Relaxed structures from a DFT study of Li on Ga's site in GaN (P63mc)

They can include metastable forms, forms that only their symmetry keeps from distorting, and reference structures, such as a clean host or a free molecule. Many lattices were held, and may come from another functional. Learned potentials proposed many of the starting structures, and made any amorphous part.

A supercell with the defect (77 Ga, 1 Li and 78 N atoms, charge +1, net moment 1 μB), relaxed in HSE06:
156
Lattice="11.1438 -2.7574 5.1846 -1.592 -8.2721 10.3692 6.3679 -5.5148 -10.3692" pbc="T T T"
N 7.962 -6.434 -8.417
Ga 6.372 -7.352 -7.786
N 9.556 -7.355 -5.824
N 12.738 -7.353 -5.823
N 6.372 -7.347 -5.828
N 4.78 -4.6 -5.825
Ga 6.434 -9.169 -5.167
Ga 4.781 -6.429 -5.183
Ga 7.974 -6.428 -5.187
Ga 11.146 -6.434 -5.184
N 6.379 -9.187 -3.228
N 9.554 -9.191 -3.232
N 12.738 -9.19 -3.232
N 15.922 -9.192 -3.232
N 4.779 -6.437 -3.231
N 7.965 -6.434 -3.234
N 11.146 -6.436 -3.231
N 3.188 -3.683 -3.233
N 6.371 -3.678 -3.233
Ga 7.972 -10.116 -2.586
Ga 11.146 -10.109 -2.596
Ga 14.327 -10.106 -2.602
Ga 4.779 -10.044 -2.578
Ga 9.557 -7.354 -2.593
Ga 12.738 -7.353 -2.595
Ga 15.921 -7.352 -2.593
Ga 6.375 -7.34 -2.589
Ga 4.779 -4.596 -2.595
Ga 7.962 -4.597 -2.602
N 6.373 -12.87 -0.633
N 4.776 -10.105 -0.633
N 7.962 -10.11 -0.636
N 11.144 -10.107 -0.64
N 14.329 -10.101 -0.644
N 3.184 -7.351 -0.637
N 6.369 -7.353 -0.639
N 9.556 -7.353 -0.639
N 12.741 -7.354 -0.641
N 4.78 -4.597 -0.641
N 7.957 -4.602 -0.644
N 11.153 -4.602 -0.639
N 3.187 -1.843 -0.643
Ga 4.779 -11.95 0
Ga 7.965 -11.945 0.004
Ga 11.127 -11.937 0.001
Ga 14.267 -11.914 0.027
Ga 3.177 -9.184 0.01
Ga 6.377 -9.189 0.006
Ga 9.554 -9.188 0.001
Ga 12.727 -9.181 0.001
Ga 4.776 -6.434 0.002
Ga 7.963 -6.446 0.001
Ga 11.152 -6.439 0
Ga 14.332 -6.434 -0.002
Ga 3.188 -3.68 -0.001
Ga 6.367 -3.681 0
Ga 9.565 -3.739 0.014
Ga 1.596 -0.926 0.001
N 4.776 -11.95 1.949
N 9.55 -14.705 1.95
N 7.961 -11.949 1.955
N 11.145 -11.948 1.953
N 14.318 -11.941 1.961
N 3.184 -9.191 1.956
N 6.368 -9.194 1.955
N 9.553 -9.192 1.955
N 12.734 -9.191 1.952
N 1.59 -6.434 1.955
N 4.776 -6.434 1.952
N 7.961 -6.438 1.953
N 11.146 -6.435 1.954
N 3.187 -3.677 1.952
N 6.371 -3.676 1.952
N 9.553 -3.686 1.953
Ga 6.368 -12.868 2.587
Ga 9.552 -12.868 2.592
Ga 12.726 -12.861 2.612
Ga 4.774 -10.111 2.591
Ga 7.961 -10.11 2.591
Ga 11.143 -10.109 2.594
Ga 14.324 -10.093 2.6
Ga 3.182 -7.351 2.597
Ga 6.364 -7.354 2.588
Ga 9.554 -7.355 2.591
Ga 12.739 -7.353 2.591
Ga 1.599 -4.6 2.59
Ga 4.776 -4.598 2.591
Ga 7.952 -4.606 2.592
Ga 11.155 -4.601 2.594
Ga 3.184 -1.841 2.592
Ga 6.352 -1.843 2.598
N 14.326 -15.626 4.548
N 6.368 -12.869 4.541
N 9.556 -12.87 4.543
N 1.596 -10.12 4.547
N 4.776 -10.113 4.543
N 7.962 -10.111 4.549
N 11.146 -10.11 4.547
N 3.193 -7.351 4.548
N 6.369 -7.352 4.54
N 9.555 -7.353 4.55
N 12.742 -7.355 4.543
N 1.604 -4.599 4.546
N 4.784 -4.595 4.544
N 7.963 -4.594 4.543
N 11.148 -4.594 4.545
N 12.736 -12.865 4.554
Ga 12.729 -14.701 5.192
Ga 7.963 -11.955 5.17
Ga 4.778 -11.948 5.18
Ga 11.141 -11.945 5.192
Ga 3.182 -9.19 5.178
Ga 6.363 -9.189 5.168
Ga 9.557 -9.194 5.174
Ga 12.735 -9.191 5.191
Ga 1.573 -6.452 5.177
Ga 4.776 -6.433 5.181
Ga 7.957 -6.433 5.169
Ga 11.154 -6.434 5.172
Ga 3.197 -3.68 5.183
Ga 6.37 -3.676 5.183
Ga 9.555 -3.685 5.186
N 12.738 -14.707 7.139
N 7.964 -11.959 7.126
N 11.143 -11.948 7.14
N 3.186 -9.192 7.136
N 6.362 -9.186 7.127
N 9.553 -9.193 7.148
N 1.602 -6.432 7.139
N 4.78 -6.431 7.137
N 7.955 -6.429 7.127
N 11.155 -6.431 7.127
Ga 7.955 -10.117 7.707
Ga 9.555 -7.347 7.705
Ga 9.559 -12.871 7.773
Ga 12.734 -12.866 7.782
Ga 1.599 -10.12 7.77
Ga 4.774 -10.112 7.764
Ga 11.153 -10.116 7.821
Ga 0.055 -7.384 7.783
Ga 3.194 -7.355 7.771
Ga 6.366 -7.35 7.765
N 7.785 -10.206 9.662
N 4.773 -10.114 9.724
N 11.16 -10.121 9.738
N 3.184 -7.353 9.728
N 6.359 -7.345 9.729
N 9.548 -7.143 9.663
Li 9.575 -9.194 10.297
Ga 11.151 -11.924 10.36
Ga 3.173 -9.188 10.369
Ga 6.314 -9.152 10.396
N 11.15 -11.957 12.322
N 6.358 -9.185 12.329
N 9.551 -9.188 12.528
Ga 7.904 -10.145 12.973
